Relaxed crystal structures

Ga2GeO5 (Cmcm), relaxed in r2SCAN:
{"group": "Cmcm", "cell": {"a": 3.661, "b": 9.781, "c": 9.599}, "sites": [["Ga", "8f", 0, 0.1331, 0.0681], ["Ge", "4c", 0, 0.8146, 0.25], ["O", "4c", 0, 0.2562, 0.25], ["O", "8f", 0, 0.0549, 0.6157], ["O", "8f", 0, 0.3111, 0.589]]}
